Relaxed surfaces of PbScTa2Sb3Hf3S18 (P321)

Miller indices refer to the conventional cell with roughly a = 11.2 Å, c = 7.2 Å. A slab's termination, or an adsorbate's site, needn't be the most stable one. Unless it was free, the lattice is the bulk crystal's, which may come from another functional.

A (0001) slab (12 Hf, 4 Pb, 72 S, 12 Sb, 4 Sc and 8 Ta atoms), relaxed in r2SCAN:
112
Lattice="11.172 0 0 0 19.3504 0 0 0 29.1438" pbc="T T F"
Pb 11.17 19.315 7.865
S 5.71 7.492 9.494
S 3.61 10.672 9.528
S 7.427 10.885 9.536
S 9.291 0.887 9.558
S 1.723 1.173 9.552
S 5.661 1.166 9.645
S 3.811 4.146 9.621
S 7.326 4.261 9.624
S 0.084 4.438 9.643
S 1.695 7.542 9.63
S 0.039 10.903 9.636
S 0.163 17.241 9.6
S 9.39 7.407 9.651
S 9.375 13.906 9.659
S 1.715 13.987 9.66
S 5.667 14.09 9.67
S 3.789 17.043 9.668
S 7.297 17.203 9.689
Sc 5.582 9.663 10.818
Sb 3.828 6.45 10.963
Hf 7.449 6.421 10.96
Hf 1.83 9.683 11.011
Sb 9.232 9.727 10.999
Sb 3.664 12.77 11.03
Hf 7.48 12.893 11.045
Ta 11.153 12.918 11.024
Ta 5.605 3.206 11.063
Hf 1.867 3.308 11.052
Sb 9.368 3.337 11.074
Ta 0.049 6.538 11.117
Hf 1.911 16.082 11.132
Ta 5.549 16.052 11.067
Sb 9.236 16.128 11.131
Sb 3.78 19.319 11.1
Hf 7.399 19.348 11.09
Sc 0.004 0.01 11.157
S 3.787 2.275 12.444
S 5.673 5.259 12.432
S 1.74 5.387 12.448
S 7.323 8.496 12.432
S 3.71 8.729 12.425
S 7.3 2.148 12.458
S 0.166 2.157 12.544
S 9.359 5.489 12.459
S 0.074 8.478 12.483
S 1.695 11.79 12.469
S 5.709 11.751 12.459
S 9.369 11.98 12.474
S 0.09 14.922 12.481
S 7.311 15.054 12.503
S 3.817 15.162 12.498
S 5.636 18.176 12.486
S 1.784 18.163 12.57
S 9.238 18.427 12.576
Pb 5.584 9.634 14.413
Pb 11.17 0.041 14.731
S 5.752 7.518 16.6
S 3.652 10.599 16.568
S 7.37 10.863 16.574
S 9.403 13.863 16.646
S 1.725 13.971 16.641
S 9.296 0.946 16.718
S 1.737 1.179 16.712
S 5.66 1.197 16.66
S 3.773 4.187 16.684
S 7.326 4.289 16.695
S 0.087 4.416 16.711
S 9.373 7.4 16.7
S 1.714 7.527 16.686
S 0.05 10.85 16.658
S 5.676 14.104 16.663
S 3.783 17.046 16.67
S 7.281 17.236 16.675
S 0.123 17.275 16.685
Ta 5.635 3.137 18.027
Sc 5.59 9.665 17.987
Sb 9.366 9.706 18.044
Sb 3.65 12.897 18.012
Hf 7.497 12.944 18.012
Sb 3.782 6.338 18.069
Hf 7.453 6.367 18.092
Ta 0.02 6.469 18.081
Hf 1.813 9.678 18.054
Ta 11.135 12.974 18.077
Hf 1.894 16.133 18.099
Ta 5.567 16.108 18.12
Sb 9.25 16.256 18.113
Sb 3.646 19.298 18.145
Hf 7.416 19.342 18.133
Sb 9.414 3.226 18.18
Hf 1.863 3.254 18.183
Sc 11.168 0.012 18.325
S 7.281 2.133 19.514
S 3.804 2.269 19.493
S 5.67 5.237 19.501
S 1.74 5.414 19.519
S 9.397 5.53 19.523
S 0.075 8.509 19.499
S 1.711 11.823 19.455
S 5.749 11.784 19.544
S 9.375 11.983 19.476
S 0.081 14.936 19.474
S 7.301 15.039 19.484
S 3.789 15.12 19.484
S 5.625 18.123 19.507
S 7.309 8.503 19.592
S 3.705 8.788 19.586
S 1.841 18.141 19.608
S 9.196 18.354 19.616
S 0.124 2.183 19.65
Pb 5.584 9.711 21.279

A (10-10) slab (6 Hf, 2 Pb, 36 S, 6 Sb, 2 Sc and 4 Ta atoms), relaxed in r2SCAN:
56
Lattice="7.0719 0 0 0 11.172 0 0 0 33.5283" pbc="T T F"
S 5.92 5.504 7.486
S 5.892 1.748 7.605
S 5.917 9.499 7.59
Sb 0.013 7.407 8.546
Hf 6.809 3.673 8.835
Ta 6.754 11.166 8.961
S 1.373 1.81 9.608
S 1.478 5.265 9.799
S 1.422 9.719 9.821
S 5.768 7.488 10.744
S 5.517 3.736 10.865
S 5.516 11.107 10.9
Pb 3.494 5.608 11.76
Sb 0.229 1.861 11.935
Sc 0.032 5.574 11.9
Hf 0.141 9.34 11.898
S 1.516 7.487 12.838
S 1.554 3.836 13.134
S 1.485 11.1 13.189
S 5.636 5.46 14.009
S 5.712 9.44 14
S 5.694 1.789 14.229
Ta 7.033 0.032 15.17
Hf 7.053 3.715 15.203
Sb 0 7.466 15.16
S 1.411 1.789 16.147
S 1.417 9.455 16.238
S 1.43 5.477 16.354
S 5.642 11.063 17.174
S 5.655 3.869 17.29
S 5.661 7.375 17.381
Hf 0.019 9.301 18.326
Sb 0 1.88 18.369
Ta 0.039 5.618 18.358
S 1.378 7.375 19.299
S 1.36 3.854 19.529
S 1.436 11.046 19.519
S 5.587 5.515 20.34
S 5.518 9.422 20.395
S 5.556 1.901 20.691
Hf 6.931 3.754 21.631
Sb 6.843 7.447 21.593
Sc 7.04 11.16 21.628
Pb 3.577 0.022 21.768
S 1.556 5.521 22.629
S 1.555 9.322 22.663
S 1.304 1.902 22.784
S 5.65 4.133 23.708
S 5.594 10.851 23.729
S 5.699 7.395 23.92
Ta 0.318 5.58 24.567
Hf 0.263 9.259 24.693
Sb 7.059 1.821 24.982
S 1.155 3.913 25.939
S 1.18 7.334 25.923
S 1.152 11.09 26.043

A (03-32) slab (15 Hf, 5 Pb, 90 S, 15 Sb, 5 Sc and 10 Ta atoms), relaxed in r2SCAN:
140
Lattice="11.172 0 0 0 28.7149 0 0 0 25.1313" pbc="T T F"
S 1.715 23.562 7.142
S 2.006 3.369 7.49
S 9.429 6.746 7.621
S 9.718 22.818 7.623
S 9.49 3.024 7.691
S 5.445 6.771 7.654
S 5.061 22.835 7.658
S 5.334 3.232 7.824
Sc 11.16 4.87 7.784
Sb 7.359 5.211 7.756
S 1.881 13.995 7.757
Pb 5.436 19.64 7.8
Sb 7.266 24.664 7.757
S 1.769 6.769 7.859
S 9.45 26.195 7.871
S 5.427 26.33 7.936
S 9.809 13.596 7.989
Hf 3.658 5.187 8.14
S 5.345 13.5 8.067
Sb 7.785 15.289 8.219
Ta 0.03 24.774 8.345
Hf 3.562 24.806 8.329
S 5.562 16.96 8.352
S 9.639 16.958 8.409
Hf 3.733 15.387 8.742
Ta 0.203 15.403 8.8
S 1.672 26.382 8.804
S 1.875 17.031 9.001
Pb 11.052 7.624 9.634
S 7.369 20.474 9.59
S 3.825 20.207 9.939
Hf 9.294 22.132 9.866
S 11.165 11.012 10.048
S 7.494 11.222 9.958
S 11.04 20.256 9.958
Sc 5.489 22.262 10.04
S 3.829 1.13 10.123
S 7.329 1.224 10.111
Sb 1.834 2.929 10.095
Ta 5.524 2.859 10.132
Hf 9.271 2.914 10.065
S 4.003 11.027 10.072
Sb 1.703 22.069 10.13
S 7.374 4.666 10.238
S 7.455 23.965 10.186
S 11.028 1.04 10.255
S 11.03 4.771 10.302
Ta 5.661 12.833 10.302
Hf 9.413 12.821 10.37
S 3.784 4.73 10.5
Sb 1.973 12.684 10.497
S 7.528 14.597 10.607
S 11.025 23.936 10.566
S 3.73 24.067 10.654
S 4.012 14.568 11
S 0.024 14.661 10.981
S 2.036 8.776 12.146
S 9.472 8.582 12.311
S 1.734 18.312 12.3
S 5.654 8.581 12.384
S 9.416 18.145 12.378
Sb 7.38 19.987 12.416
S 5.416 18.085 12.509
Hf 3.683 19.932 12.459
Ta 11.025 19.852 12.473
S 9.34 21.699 12.483
S 5.469 27.819 12.521
S 1.766 27.955 12.541
S 5.416 2.815 12.622
Sc 0.085 10.45 12.566
Hf 3.92 10.45 12.566
Sb 7.563 10.45 12.566
S 1.766 21.66 12.591
S 5.469 21.796 12.61
Pb 5.708 24.807 12.566
S 9.34 27.916 12.649
Sb 7.38 0.913 12.716
Hf 3.683 0.968 12.672
Ta 11.025 1.048 12.658
S 5.654 12.319 12.748
S 1.734 2.588 12.831
S 9.416 2.755 12.753
S 9.472 12.318 12.82
S 2.036 12.124 12.986
S 4.012 6.332 14.132
S 0.024 6.239 14.15
S 7.528 6.303 14.525
S 3.73 25.548 14.477
Sb 1.973 8.216 14.634
S 3.784 16.17 14.631
S 11.025 25.679 14.565
Ta 5.661 8.067 14.829
Hf 9.413 8.079 14.761
S 11.03 16.129 14.829
S 7.374 16.234 14.893
S 11.028 19.86 14.876
S 7.455 25.65 14.945
Sb 1.834 17.971 15.036
Ta 5.524 18.041 14.999
S 7.329 19.676 15.02
S 3.829 19.77 15.009
Sb 1.703 27.546 15.002
S 4.003 9.873 15.06
S 11.165 9.888 15.084
Hf 9.271 17.986 15.066
Sc 5.489 27.352 15.091
S 11.04 0.644 15.173
S 3.825 0.693 15.192
S 7.494 9.678 15.174
Hf 9.294 27.483 15.265
S 7.369 0.426 15.541
Pb 11.052 13.276 15.497
S 1.875 3.869 16.13
Ta 0.203 5.497 16.332
S 1.672 23.233 16.327
Hf 3.733 5.513 16.389
S 9.639 3.942 16.722
S 5.562 3.94 16.779
Ta 0.03 24.841 16.787
Hf 3.562 24.809 16.802
Sb 7.785 5.611 16.912
Hf 3.658 15.713 16.991
S 9.809 7.304 17.142
S 5.345 7.4 17.064
S 5.427 23.285 17.195
Pb 5.436 1.26 17.331
S 1.769 14.131 17.273
Sc 11.16 16.03 17.347
S 5.334 17.668 17.308
S 9.45 23.42 17.261
S 1.881 6.905 17.374
Sb 7.359 15.689 17.376
S 9.49 17.876 17.44
Sb 7.266 24.951 17.374
S 5.445 14.129 17.477
S 9.429 14.154 17.51
S 5.061 26.78 17.473
S 9.718 26.797 17.509
S 2.006 17.531 17.641
S 1.715 26.053 17.989

A (01-11) slab (6 Hf, 2 Pb, 36 S, 6 Sb, 2 Sc and 4 Ta atoms), relaxed in r2SCAN with the first 19 atoms held:
56
Lattice="11.172 0 0 -5.586 11.9842 0 0 0 25.7243" pbc="T T F"
S 1.917 6.716 11.241
S -1.773 6.515 11.388
S 5.53 6.548 11.438
Sb -3.726 8.346 11.878
Sc 0 8.346 11.878
Hf 3.765 8.346 11.878
S 5.53 10.144 12.318
S -1.773 10.178 12.368
S 1.917 9.976 12.515
S 7.374 4.125 13.209
S 3.853 4.047 13.266
S -0.085 3.945 13.358
Hf -1.882 5.714 13.802
Sb 1.863 5.741 13.782
Ta 5.586 5.732 13.766
S 3.876 7.446 14.273
S -0.144 7.498 14.327
S 7.381 7.328 14.36
Pb 0 10.433 14.733
S 7.363 0.758 7.735
S 10.797 0.199 7.938
S 4.142 0.309 7.871
Sb 2.103 1.893 8.425
S 3.929 3.525 8.944
Hf 9.212 1.911 8.992
Ta 5.685 1.95 9.031
S -0.095 3.499 8.951
Pb -0.028 6.159 9.249
S -3.791 9.596 9.339
S 7.362 3.498 9.544
S -0.119 9.333 9.457
S 3.879 9.346 9.476
Ta 5.555 11.051 9.987
Sb 1.871 10.946 10.146
Hf -1.869 11.079 10.058
S 1.831 0.775 10.634
S 9.474 0.663 11.029
S 5.506 0.794 11.015
S 9.433 1.534 14.876
S 5.508 1.463 15.024
S 1.836 1.525 15.144
Sb 7.451 3.115 15.77
Ta 0.012 3.201 15.794
Hf 3.744 3.16 15.788
S 5.503 5.016 16.085
S -1.699 4.89 16.187
S 1.799 4.785 16.255
S 1.847 10.788 16.79
Hf 9.292 0.39 16.994
S -1.705 10.746 16.99
S 5.519 10.745 16.994
Sb 1.879 0.247 17.355
Sc 5.624 0.584 17.381
S -0.208 2.216 17.868
S 3.99 2.349 18.027
S 7.635 1.953 18.128

A (11-21) slab (9 Hf, 3 Pb, 54 S, 9 Sb, 3 Sc and 6 Ta atoms), relaxed in r2SCAN with the first 44 atoms held:
84
Lattice="13.2221 0 0 -0.9374 13.1888 0 0 0 29.9057" pbc="T T F"
S 12.056 11.563 11.746
S 8.271 2.728 11.883
S 3.54 7.155 11.887
S 3.016 0.098 11.992
S 11.531 4.478 12.018
Pb 9.456 10.152 11.973
S 6.735 8.976 12.087
Sb 10.711 2.038 12.703
Sb 5.991 6.432 12.705
Sb 1.273 10.828 12.703
S 5.296 3.937 13.331
S 0.578 8.322 13.362
S 8.938 12.721 13.363
S -0.026 1.351 13.575
S 8.387 5.649 13.625
S 3.649 10.07 13.639
Ta 7.555 3.379 14.153
Ta 2.855 7.797 14.176
Sc 11.347 12.182 14.165
S 6.855 1.065 14.646
S 2.166 5.466 14.637
S 10.679 9.72 14.641
S 9.76 2.778 15.1
S 5.066 7.188 15.086
S 0.412 11.513 15.192
Hf 9.104 0.362 15.642
Hf 4.435 4.762 15.594
Hf -0.284 9.107 15.642
S 3.553 2.435 16.129
S 12.054 6.789 16.267
S 7.322 11.216 16.27
Pb 0.954 1.024 16.356
S 6.799 4.159 16.376
S 2.091 8.539 16.402
S 10.517 13.037 16.47
Sb 5.993 1.7 17.086
Sb 1.271 6.099 17.086
Sb 9.773 10.492 17.088
S 0.436 3.593 17.746
S 9.079 7.998 17.714
S 4.361 12.382 17.745
S 8.369 0.942 18.022
S 3.756 5.412 17.959
S 12.169 9.71 18.009
S 3.53 11.884 7.564
S -0.09 3.677 7.85
Sb 6.163 11.076 8.607
Sb 2.238 2.532 8.709
S 1.541 0.139 8.848
S 5.242 8.786 8.917
S 9.963 4.195 9.023
S 8.47 10.357 9.252
S 4.606 1.714 9.49
Ta 2.986 12.702 9.549
Ta 12.003 3.465 9.799
Sc 7.556 8.105 9.923
S 11.579 1.219 10.225
S 6.866 5.697 10.295
S 2.164 10.27 10.307
S 5.153 11.943 10.724
S 9.842 7.503 10.794
S 1.231 3.149 10.886
Hf 9.162 5.183 11.181
Hf 4.337 9.517 11.216
Hf 0.77 0.663 11.264
Ta 11.377 7.522 18.45
Sc 2.761 2.984 18.656
Ta 6.626 11.763 18.74
S 5.921 9.508 18.786
S 10.716 5.072 18.943
S 2.279 0.564 19.337
S 0.326 7.043 19.52
S 5.21 2.545 19.648
S 8.738 11.159 19.71
Hf 4.614 0.214 19.776
Hf 7.999 8.705 19.766
Hf -0.129 4.714 20.021
Pb 4.681 5.328 20.513
S 2.048 4.051 20.837
S 7.073 6.803 20.833
S 10.412 8.08 20.79
S 5.589 12.385 20.861
Sb 9.942 5.657 21.22
S 12.041 4.801 22.19
